Relaxed structures from a DFT study of an O vacancy near the interface of amorphous SiO2 on amorphous InGaZnO4 (model 2)

They can include metastable forms and reference structures, such as a clean host or a free molecule. Learned potentials proposed many of the starting structures, and made any amorphous part.

A reaction's end (Ga20H2In20O149Si35Zn20, charge +2), relaxed in r2SCAN:
246
Lattice="11 0 0 0 11 0 0 0 26.7144" pbc="T T T"
In 10.97 9.054 0.025
In 8.397 5.822 0.07
Zn 9.008 1.185 0.213
O 6.976 1.488 0.169
O 3.512 9.062 0.153
O 7.235 3.987 0.537
Zn 10.723 3.538 0.582
O 6.701 6.929 0.737
Zn 5.852 0.181 0.899
O 6.757 9.499 0.885
O 9.716 10.564 0.97
Ga 2.523 10.531 1.077
Zn 2.64 7.577 1.214
O 9.71 7.821 1.258
Zn 2.356 2.571 1.674
O 3.928 6.251 1.68
O 4.202 0.088 1.764
O 9.559 2.441 1.816
O 1.414 9.197 1.797
O 1.02 4.109 1.988
O 1.593 0.875 2.134
O 9.07 5.354 2.087
In 8.464 9.241 2.215
Zn 10.7 6.577 2.303
Zn 10.551 0.728 2.409
In 7.879 3.468 2.554
In 5.696 6.678 2.562
O 3.458 3.315 3.017
O 1.455 6.855 2.955
In 2.8 5.255 3.153
O 6.592 2.048 3.373
O 7.435 7.671 3.441
Ga 4.538 10.286 3.42
O 8.924 10.815 3.516
O 6.737 5.097 3.632
Ga 1.601 8.621 3.607
In 0.022 3.6 3.724
O 3.508 8.78 3.698
O 6.332 10.21 3.743
Ga 8.473 6.027 3.802
Zn 4.8 2.409 4.001
Zn 1.909 0.846 4.174
O 0.164 1.661 4.293
Ga 7.356 0.674 4.361
O 9.134 4.098 4.389
O 4.41 6.272 4.411
O 10.023 6.8 4.418
O 3.829 0.64 4.462
O 0.893 10.036 4.604
Zn 10.075 0.104 5.112
O 1.507 4.665 5.075
Zn 6.847 8.712 5.075
Ga 5.723 5.172 5.297
Ga 3.69 7.736 5.425
O 1.765 7.816 5.55
O 8.586 1.315 5.627
O 4.58 3.667 5.615
In 0.255 6.35 6.03
O 4.995 9.034 5.96
Ga 2.768 3.678 6.107
O 6.63 6.74 6.139
O 8.242 9.568 6.128
O 6.122 0.97 6.233
O 2.413 1.851 6.296
In 8.972 3.224 6.338
O 7.036 4.246 6.403
Ga 1.053 9.496 6.444
In 4.244 0.097 6.477
O 10.961 10.994 6.915
O 3.929 6.718 7.033
O 9.547 5.332 7.102
Zn 6.089 2.7 7.163
Zn 7.794 0.359 7.253
Ga 0.868 1.526 7.268
Ga 7.734 5.794 7.304
O 2.64 9.916 7.278
O 10.809 3.007 7.352
Zn 5.542 7.776 7.447
O 10.82 8.358 7.464
Ga 8.986 8.814 7.582
O 2.764 4.165 7.89
O 8.015 2.246 8.114
O 1.03 6.136 8.169
Zn 10.9 4.566 8.445
Ga 2.943 5.992 8.364
O 8.158 7.365 8.392
O 4.381 0.623 8.578
Zn 3.356 2.559 8.822
O 8.259 10.067 8.809
O 5.374 3.103 8.927
O 1.631 1.598 8.986
O 7.322 5.111 9.099
O 5.362 8.665 9.07
In 3.531 9.695 9.145
Ga 0.62 7.837 9.197
O 2.524 7.726 9.602
Ga 8.593 2.669 9.773
Ga 5.696 4.678 9.803
O 4.2 5.767 9.812
Ga 8.755 6.165 9.813
O 0.454 9.639 10.044
Zn 9.674 10.43 10.062
O 9.857 1.38 10.203
O 9.628 4.302 10.203
In 5.354 1.345 10.302
O 10.288 7.137 10.254
In 6.96 8.865 10.32
Ga 0.616 1.548 10.397
H 1.529 4.126 10.38
O 3.684 2.544 10.829
H 1.395 4.66 10.892
O 3.416 10.51 11.044
O 7.335 2.151 11.079
O 7.838 6.971 11.218
Ga 3.676 7.081 11.155
O 6.035 10.614 11.268
O 8.616 9.638 11.586
O 5.719 4.581 11.764
In 1.55 9.982 11.773
Ga 3.81 3.947 11.911
O 5.311 7.872 11.864
O 0.979 1.098 12.065
Zn 10.107 4.677 12.1
O 3.143 5.655 12.313
In 9.607 7.906 12.304
O 2.712 8.216 12.359
In 7.492 0.311 12.523
Zn 7.03 3.331 12.664
In 4.387 9.674 12.745
O 10.789 6.277 12.822
In 6.604 6.399 12.802
Zn 1.426 7.061 13.262
O 8.286 4.649 13.376
O 0.315 9.018 13.355
O 6.108 1.911 13.499
O 3.014 3.358 13.47
O 10.488 3.435 13.666
O 8.943 0.757 13.794
In 1.211 2.133 13.8
O 2.424 10.534 13.783
O 8.133 7.492 13.864
O 5.68 10.527 14.119
In 3.385 5.133 14.446
O 5.295 6.205 14.461
Si 1.135 9.894 14.512
Si 9.28 4.048 14.611
Si 5.607 1.028 14.776
O 0.152 0.118 14.938
Si 9.511 0.018 15.087
O 2.094 6.567 15.161
O 8.959 9.51 15.225
O 4.141 1.462 15.308
O 8.304 3.042 15.406
Si 8.174 8.114 15.367
O 4.035 8.233 15.61
O 1.703 2.61 15.664
O 9.875 5.037 15.753
Si 5.32 7.249 15.751
O 6.613 8.178 15.821
O 1.473 9.008 15.807
O 6.606 1.187 16.047
Si 2.529 7.836 16.121
Si 3.196 2.432 16.178
O 3.942 3.982 16.215
O 9.181 0.791 16.455
Si 7.998 1.879 16.502
O 8.912 7.27 16.503
O 5.109 6.24 16.994
Si 9.423 5.862 17.097
Si 4.68 4.764 17.501
O 3.111 1.957 17.691
O 2.588 7.578 17.686
O 5.941 3.905 17.924
O 8.245 5.092 17.888
O 8.015 2.458 17.999
O 10.579 6.188 18.171
O 0.708 0.813 18.421
Si 7.437 3.859 18.551
O 3.617 4.866 18.675
Si 1.971 1.798 18.823
O 1.366 3.227 19.266
Si 2.58 7.956 19.27
O 9.833 9.799 19.258
O 3 9.488 19.528
Si 10.819 0.072 19.579
Si 10.847 6.58 19.74
O 1.116 7.571 19.8
O 2.85 1.121 20.001
O 3.635 7.055 20.075
O 7.421 3.898 20.154
Si 3.784 5.462 20.19
O 9.891 1.16 20.363
O 9.658 7.449 20.429
O 0.115 5.184 20.532
Si 9.251 9.012 20.606
O 0.929 10.526 20.637
Si 2.527 10.646 20.573
Si 1.236 4.015 20.679
O 5.263 5.223 20.705
O 7.658 9.071 20.957
O 2.643 4.739 21.061
Si 6.503 4.462 21.378
Si 9.353 0.612 21.803
O 0.947 2.879 21.788
O 9.783 9.999 21.838
O 7.731 0.563 21.891
O 3.14 10.55 22.033
O 5.882 3.254 22.248
Si 7.193 10.037 22.21
O 7.316 5.514 22.256
O 5.6 9.906 22.3
O 10.001 1.533 22.957
Si 4.378 10.649 23.041
Si 0.425 2.281 23.186
O 4.88 1.131 23.42
O 9.591 5.005 23.398
O 8.806 7.433 23.361
Si 8.241 5.912 23.517
Si 5.311 2.662 23.619
O 7.789 9.75 23.702
O 1.359 1.237 24.024
O 3.954 3.404 24.178
O 0.446 3.498 24.237
O 0.913 6.031 24.27
Si 8.841 8.703 24.364
O 3.88 9.954 24.402
Si 10.753 4.917 24.489
O 6.46 2.865 24.759
O 3.178 7.381 24.799
O 10.274 9.227 24.816
O 7.534 5.672 24.922
Si 2.026 6.398 25.383
O 5.554 8.315 25.439
Si 3.978 8.677 25.369
Si 1.193 1.288 25.646
Si 3.454 3.557 25.704
O 8.142 8.215 25.782
O 2.728 4.985 25.911
O 10.218 4.939 26.045
O 10.777 1.851 26.207
O 2.374 2.384 26.247
O 1.514 10.825 26.25
Si 6.357 2.948 26.375
Si 6.714 8.265 26.525
O 1.27 7.167 26.594
O 4.747 3.215 26.674

A reaction's end (Ga20H2In20O149Si35Zn20, charge +2), relaxed in r2SCAN:
246
Lattice="11 0 0 0 11 0 0 0 26.7144" pbc="T T T"
In 0.008 9.026 0.02
O 7.001 1.456 0.143
In 8.418 5.804 0.058
Zn 9.034 1.15 0.203
O 3.544 9.035 0.16
O 7.262 3.956 0.499
Zn 10.742 3.509 0.566
O 6.731 6.911 0.746
Zn 5.879 0.162 0.897
O 6.783 9.477 0.89
O 9.745 10.529 0.96
Ga 2.557 10.508 1.078
Zn 2.666 7.552 1.215
O 9.745 7.779 1.242
Zn 2.372 2.55 1.669
O 3.954 6.23 1.688
O 4.236 0.054 1.769
O 9.579 2.412 1.808
O 1.442 9.174 1.795
O 1.027 4.086 1.982
O 1.626 0.848 2.131
O 9.075 5.323 2.068
In 8.501 9.19 2.199
Zn 10.729 6.526 2.284
Zn 10.583 0.686 2.399
In 7.89 3.452 2.517
In 5.712 6.674 2.571
O 3.48 3.29 3.005
O 1.48 6.828 2.95
In 2.823 5.229 3.157
O 6.618 2.007 3.319
O 7.453 7.651 3.446
Ga 4.561 10.267 3.434
O 8.963 10.768 3.497
O 6.742 5.076 3.623
Ga 1.619 8.591 3.604
In 0.014 3.536 3.699
O 3.524 8.765 3.716
Ga 8.482 5.995 3.781
O 6.353 10.187 3.769
Zn 4.837 2.38 3.979
Zn 1.917 0.804 4.18
Ga 7.418 0.641 4.279
O 0.151 1.597 4.262
O 9.133 4.07 4.365
O 4.415 6.262 4.436
O 10.043 6.766 4.365
O 3.853 0.631 4.452
O 0.909 9.998 4.603
O 1.523 4.613 5.034
Zn 10.062 0.06 5.137
Zn 6.871 8.689 5.102
Ga 5.738 5.153 5.293
Ga 3.707 7.737 5.444
O 8.55 1.28 5.616
O 4.593 3.641 5.566
O 1.768 7.769 5.562
Ga 2.781 3.578 6.023
In 0.259 6.268 5.961
O 5.012 9.036 5.982
O 8.284 9.563 6.123
O 6.621 6.732 6.152
O 6.076 1.023 6.337
O 2.394 1.77 6.263
In 8.943 3.202 6.31
O 7.034 4.241 6.414
Ga 1.073 9.47 6.44
In 4.226 0.131 6.493
O 10.963 10.957 6.919
O 9.57 5.331 7.077
O 3.912 6.779 7.093
O 10.844 3.021 7.172
Zn 7.727 0.361 7.253
Ga 0.849 1.506 7.278
Zn 6.087 2.738 7.273
Ga 7.74 5.788 7.322
O 2.653 9.921 7.269
O 10.825 8.322 7.438
Zn 5.568 7.793 7.478
Ga 8.986 8.838 7.615
O 2.844 4.055 7.801
O 8.036 2.288 8.135
O 1.104 5.997 8.191
Ga 3.007 5.805 8.287
Zn 10.853 4.446 8.442
O 8.188 7.359 8.364
O 4.336 0.679 8.64
O 8.158 10.074 8.8
Zn 3.293 2.501 8.869
O 1.496 1.745 9.012
O 5.34 3.179 9.01
Ga 0.595 7.615 9.02
O 7.264 5.177 9.114
O 5.322 8.654 9.115
In 3.54 9.744 9.152
Ga 8.557 2.755 9.815
O 4.106 5.864 9.826
Ga 8.738 6.216 9.834
O 2.199 8.091 9.789
Ga 5.654 4.737 9.932
O 9.632 4.42 10.14
O 10.264 7.337 10.213
O 0.296 10.277 10.159
Zn 9.379 10.598 10.155
O 9.787 1.513 10.35
Ga 0.578 1.114 10.381
In 5.32 1.462 10.37
In 6.851 8.9 10.438
O 3.597 2.581 10.855
O 7.275 2.212 11.11
O 3.261 10.472 11.08
H 1.121 3.931 11.213
O 7.882 7.072 11.228
O 5.917 10.7 11.329
Ga 3.83 6.943 11.36
In 1.553 9.396 11.499
O 8.478 9.692 11.668
Ga 2.657 3.772 11.778
O 5.867 4.812 11.764
Zn 10.548 4.565 11.964
O 5.362 7.913 11.956
O 0.592 1.209 12.281
In 9.603 7.937 12.311
H 10.631 1.077 12.435
O 3.076 5.517 12.357
O 2.797 8.033 12.51
In 7.41 0.369 12.61
Zn 6.917 3.433 12.655
O 10.806 6.273 12.739
In 4.311 9.76 12.799
In 6.746 6.399 12.86
O 0.273 9.071 13.182
Zn 1.495 6.769 13.326
O 2.675 3.271 13.546
O 8.164 4.735 13.456
O 6.145 1.971 13.598
O 9.067 0.739 13.717
O 10.414 3.498 13.707
O 2.469 10.484 13.733
O 8.226 7.527 13.922
In 1.006 2.137 14.125
O 5.723 10.569 14.138
In 3.595 4.946 14.366
Si 1.163 9.832 14.363
O 5.349 6.171 14.46
Si 9.196 4.157 14.604
Si 5.64 1.048 14.845
O 0.206 0.045 14.937
Si 9.553 0.03 15.073
O 2.24 6.358 15.16
O 8.916 9.576 15.28
O 4.159 1.434 15.365
O 8.29 3.103 15.431
Si 8.18 8.154 15.417
O 4.033 8.203 15.568
O 1.417 8.794 15.57
O 9.828 5.135 15.745
Si 5.319 7.229 15.734
O 6.603 8.172 15.808
O 1.703 2.485 15.947
Si 2.533 7.724 16.031
O 6.665 1.181 16.1
O 3.995 3.914 16.227
Si 3.242 2.368 16.306
O 9.277 0.889 16.399
Si 8.048 1.927 16.513
O 8.902 7.353 16.595
O 5.11 6.226 16.984
Si 9.421 5.919 17.122
Si 4.715 4.745 17.498
O 2.543 7.599 17.618
O 3.279 1.922 17.832
O 5.988 3.904 17.922
O 8.264 5.131 17.926
O 8.085 2.482 18.019
O 10.609 6.202 18.171
O 0.804 0.794 18.461
Si 7.478 3.874 18.566
O 3.649 4.834 18.669
Si 2.061 1.778 18.897
Si 2.599 7.96 19.204
O 1.442 3.212 19.297
O 9.874 9.801 19.259
O 3.013 9.493 19.479
Si 10.879 0.058 19.595
Si 10.886 6.58 19.74
O 1.163 7.558 19.797
O 3.687 7.068 19.976
O 2.879 1.097 20.118
O 7.445 3.895 20.168
Si 3.819 5.48 20.163
O 9.953 1.155 20.369
O 9.703 7.451 20.437
O 0.146 5.177 20.522
Si 9.291 9.012 20.606
Si 2.555 10.589 20.597
Si 1.284 4.029 20.69
O 5.296 5.253 20.691
O 0.958 10.475 20.663
O 7.698 9.07 20.955
O 2.677 4.788 21.059
Si 6.517 4.473 21.376
Si 9.395 0.613 21.804
O 0.997 2.905 21.812
O 9.813 9.998 21.844
O 7.771 0.564 21.891
O 3.168 10.405 22.049
O 5.875 3.27 22.234
Si 7.24 10.035 22.212
O 7.34 5.514 22.256
O 5.65 9.894 22.31
O 10.041 1.536 22.957
Si 4.409 10.614 23.038
Si 0.465 2.281 23.192
O 4.857 1.128 23.349
O 9.619 4.994 23.399
O 8.834 7.423 23.363
Si 8.268 5.903 23.514
Si 5.306 2.647 23.59
O 7.832 9.749 23.706
O 1.396 1.228 24.022
O 3.959 3.388 24.171
O 0.472 3.485 24.258
O 0.942 6.018 24.264
Si 8.873 8.692 24.367
O 3.947 9.963 24.435
Si 10.78 4.907 24.49
O 6.463 2.821 24.729
O 3.199 7.381 24.786
O 10.31 9.208 24.817
O 7.555 5.657 24.915
Si 2.058 6.386 25.373
O 5.581 8.277 25.443
Si 4.011 8.662 25.374
Si 1.224 1.267 25.644
Si 3.475 3.542 25.7
O 8.169 8.202 25.782
O 2.764 4.978 25.907
O 10.246 4.93 26.046
O 10.803 1.818 26.203
O 2.393 2.374 26.25
O 1.554 10.805 26.246
Si 6.379 2.914 26.345
Si 6.742 8.243 26.528
O 1.302 7.149 26.589
O 4.773 3.19 26.659

A reaction's end (Ga20H2In20O149Si35Zn20, charge +2), relaxed in r2SCAN:
246
Lattice="11 0 0 0 11 0 0 0 26.7144" pbc="T T T"
In 8.392 5.801 0.049
In 10.979 9.046 0.029
O 6.99 1.47 0.147
Zn 9.02 1.174 0.208
O 3.532 9.035 0.16
O 7.244 3.962 0.506
Zn 10.74 3.527 0.555
O 6.706 6.907 0.745
Zn 5.872 0.157 0.868
O 6.775 9.478 0.881
O 9.723 10.558 0.978
Ga 2.545 10.513 1.067
Zn 2.646 7.554 1.205
O 9.721 7.821 1.263
O 4.228 0.073 1.739
Zn 2.368 2.554 1.666
O 3.937 6.237 1.686
O 9.583 2.438 1.814
O 1.43 9.181 1.786
O 1.034 4.097 1.964
O 1.621 0.853 2.12
O 9.066 5.34 2.059
In 8.475 9.229 2.225
Zn 10.709 6.56 2.28
Zn 10.573 0.7 2.405
In 7.884 3.458 2.523
In 5.694 6.684 2.571
O 1.464 6.838 2.946
O 3.468 3.3 3.009
In 2.807 5.238 3.151
O 6.63 2.027 3.357
O 7.434 7.66 3.449
Ga 4.564 10.277 3.396
O 8.944 10.779 3.545
O 6.734 5.083 3.612
Ga 1.623 8.606 3.59
In 0.002 3.556 3.669
O 3.531 8.774 3.69
O 6.354 10.201 3.737
Ga 8.47 6.01 3.772
Zn 4.84 2.401 3.955
Zn 1.926 0.827 4.169
O 0.166 1.625 4.241
O 3.86 0.646 4.417
Ga 7.378 0.657 4.37
O 9.137 4.097 4.364
O 4.409 6.262 4.438
O 10.025 6.796 4.353
O 0.915 10.022 4.582
O 1.522 4.62 5.023
Zn 10.104 0.112 5.125
Zn 6.864 8.709 5.084
Ga 5.743 5.155 5.285
Ga 3.712 7.751 5.431
O 1.779 7.788 5.532
O 8.605 1.299 5.637
O 4.597 3.64 5.578
In 0.264 6.29 5.92
Ga 2.772 3.577 6.021
O 5.023 9.035 5.957
O 6.635 6.718 6.147
O 6.138 0.994 6.236
O 8.181 9.589 6.21
O 2.395 1.772 6.263
In 8.964 3.218 6.309
In 4.26 0.128 6.434
O 7.05 4.24 6.396
Ga 1.088 9.487 6.408
O 10.985 10.959 6.927
O 9.572 5.343 7.071
O 3.921 6.821 7.098
Zn 6.08 2.722 7.186
O 10.853 3.013 7.194
O 2.685 9.933 7.205
Zn 7.804 0.379 7.286
Ga 0.871 1.501 7.325
Ga 7.743 5.78 7.328
O 10.788 8.322 7.344
Zn 5.611 7.798 7.453
Ga 8.979 8.844 7.642
O 2.828 4.057 7.805
O 8.013 2.277 8.128
O 1.118 6.03 8.087
Ga 3.025 5.81 8.26
Zn 10.863 4.475 8.405
O 8.164 7.356 8.391
O 4.388 0.663 8.556
Zn 3.317 2.481 8.857
O 5.332 3.174 8.922
Ga 0.555 7.613 8.914
O 8.335 10.101 8.894
O 1.529 1.71 9.046
O 7.311 5.112 9.124
O 5.43 8.678 9.079
In 3.611 9.704 9.072
O 2.054 8.301 9.642
Ga 8.513 2.835 9.792
O 4.133 5.873 9.8
Ga 8.782 6.192 9.838
Ga 5.658 4.698 9.89
O 9.679 4.438 10.122
H 1.582 4.473 10.079
O 10.266 7.397 10.153
In 5.421 1.391 10.253
Zn 9.484 10.707 10.311
O 9.77 1.661 10.391
In 6.981 8.87 10.397
H 1.472 5.061 10.529
Ga 0.586 1.497 10.563
O 3.758 2.519 10.839
O 0.321 10.712 10.894
O 3.434 10.383 11.015
O 7.223 2.291 11.083
O 7.937 7.018 11.246
O 6.034 10.663 11.258
Ga 3.997 6.686 11.495
In 1.683 9.37 11.476
O 5.792 4.883 11.74
O 8.538 9.645 11.72
O 1.029 2.741 11.913
Ga 2.851 3.433 12.025
Zn 10.515 4.335 12.013
O 5.448 7.841 11.982
In 9.662 7.87 12.298
O 3.016 5.297 12.374
O 2.867 7.876 12.403
In 7.406 0.344 12.611
O 10.833 6.119 12.592
Zn 6.758 3.422 12.66
In 4.408 9.664 12.718
In 6.815 6.387 12.904
O 0.39 8.802 13.243
Zn 1.435 6.785 13.285
O 8.036 4.681 13.52
O 2.423 10.435 13.523
O 6.089 1.931 13.617
O 8.934 0.804 13.79
O 2.887 3.137 13.817
O 10.271 3.448 13.815
O 8.329 7.469 13.962
In 0.921 2.203 14.07
O 5.725 10.51 14.104
Si 1.176 9.807 14.301
In 3.545 4.997 14.446
O 5.32 6.18 14.44
O 0.171 0.058 14.703
Si 9.063 4.128 14.684
Si 5.631 0.973 14.858
Si 9.533 0.04 15.049
O 2.189 6.46 15.141
O 8.962 9.559 15.291
O 4.17 1.312 15.449
Si 8.224 8.134 15.439
O 8.161 3.103 15.534
O 4.066 8.207 15.606
O 1.516 8.968 15.634
Si 5.333 7.204 15.741
O 9.734 5.135 15.773
O 6.631 8.131 15.781
O 1.632 2.308 15.926
Si 2.544 7.794 16.049
O 6.695 1.043 16.092
O 3.929 3.876 16.247
Si 3.19 2.304 16.264
O 9.33 0.896 16.396
Si 8.028 1.854 16.548
O 8.893 7.359 16.67
O 5.11 6.163 16.961
Si 9.364 5.898 17.173
Si 4.681 4.693 17.505
O 2.533 7.603 17.628
O 3.215 1.934 17.819
O 5.941 3.837 17.94
O 8.207 5.083 17.949
O 8.034 2.4 18.061
O 10.562 6.149 18.217
O 0.754 0.798 18.473
Si 7.434 3.809 18.581
O 3.622 4.842 18.675
Si 2.014 1.785 18.891
Si 2.573 7.961 19.217
O 1.399 3.221 19.303
O 9.838 9.8 19.278
O 2.985 9.494 19.491
Si 10.842 0.059 19.61
Si 10.859 6.57 19.77
O 1.129 7.558 19.79
O 3.653 7.067 19.997
O 2.84 1.105 20.11
O 7.41 3.851 20.182
Si 3.8 5.479 20.169
O 9.918 1.153 20.39
O 9.679 7.449 20.462
O 0.137 5.184 20.572
Si 9.264 9.01 20.627
Si 2.523 10.6 20.6
Si 1.268 4.025 20.705
O 5.285 5.257 20.681
O 0.927 10.475 20.672
O 7.67 9.069 20.972
O 2.67 4.771 21.069
Si 6.493 4.466 21.376
Si 9.367 0.611 21.826
O 0.981 2.892 21.817
O 7.744 0.562 21.918
O 9.785 9.995 21.866
O 3.139 10.423 22.052
O 5.837 3.278 22.243
O 7.327 5.509 22.245
Si 7.21 10.033 22.228
O 5.619 9.899 22.317
O 10.018 1.536 22.975
Si 4.379 10.621 23.042
Si 0.445 2.28 23.199
O 4.829 1.133 23.364
O 9.602 4.99 23.392
O 8.821 7.417 23.364
Si 8.251 5.897 23.507
Si 5.278 2.652 23.599
O 7.796 9.734 23.722
O 1.38 1.228 24.027
O 3.933 3.397 24.177
O 0.459 3.49 24.26
O 0.925 6.024 24.258
Si 8.851 8.684 24.371
O 3.92 9.962 24.436
Si 10.764 4.912 24.483
O 6.438 2.825 24.735
O 3.185 7.378 24.791
O 10.281 9.217 24.824
O 7.532 5.645 24.904
Si 2.034 6.392 25.374
O 5.569 8.283 25.44
Si 3.997 8.661 25.374
Si 1.206 1.27 25.646
Si 3.452 3.55 25.707
O 8.157 8.175 25.785
O 2.735 4.982 25.915
O 10.226 4.941 26.039
O 10.787 1.828 26.204
O 1.53 10.805 26.243
O 2.378 2.374 26.252
Si 6.358 2.924 26.35
Si 6.728 8.239 26.528
O 1.275 7.158 26.585
O 4.753 3.201 26.666

A reaction's end (Ga20H2In20O149Si35Zn20, charge +2), relaxed in HSE06:
246
Lattice="11 0 0 0 11 0 0 0 26.7144" pbc="T T T"
In 8.31 5.726 0.022
O 3.509 9.107 0.14
In 10.949 9.098 0.082
Zn 8.988 1.203 0.194
O 6.92 1.46 0.159
O 7.184 3.947 0.547
Zn 10.715 3.556 0.569
O 6.691 6.895 0.74
Zn 5.823 0.113 0.855
O 6.776 9.467 0.908
O 9.7 10.621 1.02
Ga 2.506 10.571 1.097
Zn 2.655 7.614 1.209
O 9.748 7.948 1.384
O 9.515 2.46 1.749
Zn 2.374 2.582 1.683
O 3.946 6.294 1.699
O 4.196 0.095 1.771
O 1.44 9.216 1.815
O 1.028 4.114 1.969
O 9.038 5.393 2.034
O 1.608 0.903 2.177
Zn 10.7 6.598 2.295
In 8.456 9.307 2.277
Zn 10.536 0.795 2.424
In 7.886 3.459 2.558
In 5.713 6.663 2.579
O 3.461 3.349 3.033
O 1.466 6.855 2.954
In 2.827 5.285 3.149
Ga 4.519 10.289 3.416
O 6.617 2.093 3.47
O 7.417 7.67 3.456
O 6.763 5.09 3.649
Ga 1.615 8.626 3.621
O 8.874 10.851 3.608
In 0.119 3.634 3.731
O 3.515 8.776 3.726
Ga 8.482 6.049 3.759
O 6.307 10.221 3.759
Zn 4.778 2.394 4.007
O 0.085 1.683 4.247
Zn 1.864 0.869 4.277
O 9.198 4.09 4.295
O 4.421 6.228 4.417
O 10.03 6.761 4.422
O 3.819 0.626 4.496
Ga 7.319 0.688 4.465
O 0.891 10.028 4.629
O 1.502 4.655 5.126
Zn 6.831 8.711 5.069
Zn 10.087 0.123 5.163
Ga 5.739 5.112 5.304
Ga 3.679 7.669 5.439
O 1.77 7.796 5.533
O 4.58 3.637 5.666
O 8.603 1.313 5.784
In 0.264 6.357 6.044
O 5.019 8.923 5.971
O 6.157 0.898 6.168
O 2.235 1.866 6.237
In 9.076 3.253 6.195
Ga 2.751 3.645 6.191
O 6.603 6.589 6.194
O 8.22 9.499 6.161
O 7.131 4.096 6.407
In 4.317 10.954 6.436
Ga 1.068 9.476 6.461
O 3.876 6.63 7.043
O 10.993 10.958 6.96
Zn 6.013 2.654 7.087
O 9.56 5.272 7.06
Zn 7.812 0.255 7.298
Ga 7.73 5.677 7.343
O 2.679 9.853 7.255
Ga 0.862 1.493 7.439
O 10.847 8.281 7.432
Zn 5.508 7.637 7.469
O 10.623 2.865 7.555
Ga 9.022 8.702 7.561
O 2.7 4.073 7.979
O 1.029 6.082 8.179
Ga 2.938 5.9 8.415
O 8.179 7.272 8.393
O 4.484 0.521 8.464
Zn 10.895 4.527 8.465
O 7.553 1.797 8.61
O 5.25 3.174 8.806
O 8.388 9.947 8.814
Zn 3.41 2.439 9.021
O 1.697 1.544 9.102
O 7.233 5.069 9.108
O 5.395 8.597 9.055
In 3.571 9.653 9.111
Ga 0.628 7.743 9.223
O 2.547 7.671 9.604
Ga 8.721 6.032 9.843
In 5.859 1.247 9.877
Ga 8.675 2.54 9.866
Ga 5.613 4.618 9.864
O 4.152 5.728 9.896
Zn 9.866 10.45 9.974
O 10.04 1.373 10.081
O 0.506 9.46 10.06
O 9.539 4.247 10.185
O 10.29 6.973 10.229
In 7.097 8.752 10.183
Ga 0.688 2.033 10.524
O 4.261 2.12 10.925
H 0.884 3.598 10.987
O 3.422 10.457 10.968
Ga 3.651 7.131 11.144
O 6.195 10.5 11.095
O 7.834 6.927 11.2
O 7.564 2.019 11.334
O 8.775 9.549 11.516
In 1.567 10.057 11.744
O 5.839 4.476 11.804
O 5.321 7.795 11.852
O 0.918 1.061 12.026
Zn 10.55 4.559 12.012
H 2.625 4.98 11.967
In 9.652 7.793 12.244
In 7.659 0.098 12.398
Ga 4.578 3.057 12.373
O 2.881 5.82 12.362
O 2.8 8.341 12.415
In 4.548 9.701 12.517
Zn 7.376 3.277 12.758
O 10.872 6.244 12.804
In 6.613 6.332 12.789
O 3.043 3.404 13.278
Zn 1.444 7.178 13.305
O 0.332 9.026 13.33
O 8.358 4.669 13.545
O 5.811 2.448 13.659
O 10.583 3.387 13.668
In 1.278 1.942 13.798
O 8.137 7.453 13.801
O 2.259 10.762 13.836
O 5.718 10.851 13.831
O 8.712 0.687 13.948
In 3.344 5.085 14.405
O 5.218 6.197 14.402
Si 1.058 9.932 14.51
Si 9.434 4.041 14.65
Si 5.555 1.212 14.724
O 0.013 0.084 14.994
O 2.133 6.561 15.164
Si 9.394 10.921 15.173
O 4.074 1.441 15.324
Si 8.145 8.015 15.321
O 8.987 9.374 15.254
O 1.759 2.771 15.543
O 8.545 2.983 15.497
O 4.025 8.271 15.597
Si 5.277 7.253 15.679
O 6.57 8.184 15.683
O 10.038 5.025 15.797
O 1.467 9.009 15.757
O 6.575 1.338 15.955
Si 2.528 7.854 16.1
Si 3.18 2.478 16.177
O 3.985 3.984 16.199
Si 8.005 1.86 16.523
O 8.755 7.112 16.479
O 9.022 0.618 16.565
O 5.111 6.269 16.945
Si 9.476 5.819 17.109
Si 4.719 4.796 17.47
O 3.031 1.978 17.666
O 2.571 7.619 17.668
O 6.005 3.984 17.888
O 7.945 2.384 18.035
O 8.406 4.967 17.954
O 10.592 6.306 18.162
O 0.669 0.845 18.429
Si 7.465 3.822 18.571
O 3.661 4.874 18.649
Si 1.931 1.822 18.83
Si 2.594 7.986 19.249
O 1.347 3.254 19.271
O 9.817 9.825 19.276
O 3.013 9.515 19.512
Si 10.802 0.093 19.593
Si 10.864 6.635 19.739
O 1.145 7.603 19.817
O 2.834 1.142 19.984
O 3.662 7.078 20.025
O 7.393 3.865 20.168
Si 3.799 5.487 20.159
O 9.885 1.18 20.382
O 0.116 5.225 20.507
O 9.685 7.49 20.456
Si 9.259 9.042 20.628
O 0.932 10.541 20.623
Si 2.528 10.663 20.555
Si 1.232 4.059 20.672
O 5.263 5.245 20.706
O 2.644 4.782 21.022
O 7.672 9.091 20.987
Si 6.494 4.475 21.377
Si 9.359 0.638 21.825
O 0.95 2.938 21.796
O 7.743 0.576 21.936
O 9.794 10.03 21.855
O 3.153 10.561 22.008
O 7.336 5.534 22.216
Si 7.21 10.049 22.242
O 5.868 3.291 22.268
O 5.618 9.928 22.311
O 10.011 1.573 22.96
Si 4.38 10.662 23.026
Si 0.431 2.324 23.188
O 4.853 1.152 23.4
O 9.591 5.02 23.393
O 8.813 7.436 23.381
Si 8.238 5.918 23.494
Si 5.285 2.677 23.619
O 7.797 9.744 23.732
O 1.359 1.273 24.022
O 3.932 3.419 24.176
O 0.452 3.535 24.241
O 0.9 6.065 24.283
Si 8.841 8.692 24.398
O 3.894 9.958 24.384
Si 10.746 4.947 24.489
O 6.424 2.853 24.768
O 3.178 7.402 24.806
O 7.493 5.65 24.871
O 10.257 9.232 24.876
Si 2.018 6.429 25.39
Si 3.982 8.696 25.37
O 5.556 8.331 25.471
Si 1.178 1.318 25.642
Si 3.428 3.58 25.696
O 8.145 8.166 25.802
O 2.724 5.014 25.904
O 10.186 4.961 26.034
O 10.759 1.874 26.178
O 2.348 2.417 26.245
O 1.5 10.868 26.271
Si 6.307 2.914 26.379
Si 6.722 8.239 26.548
O 1.272 7.194 26.603
O 4.708 3.216 26.671
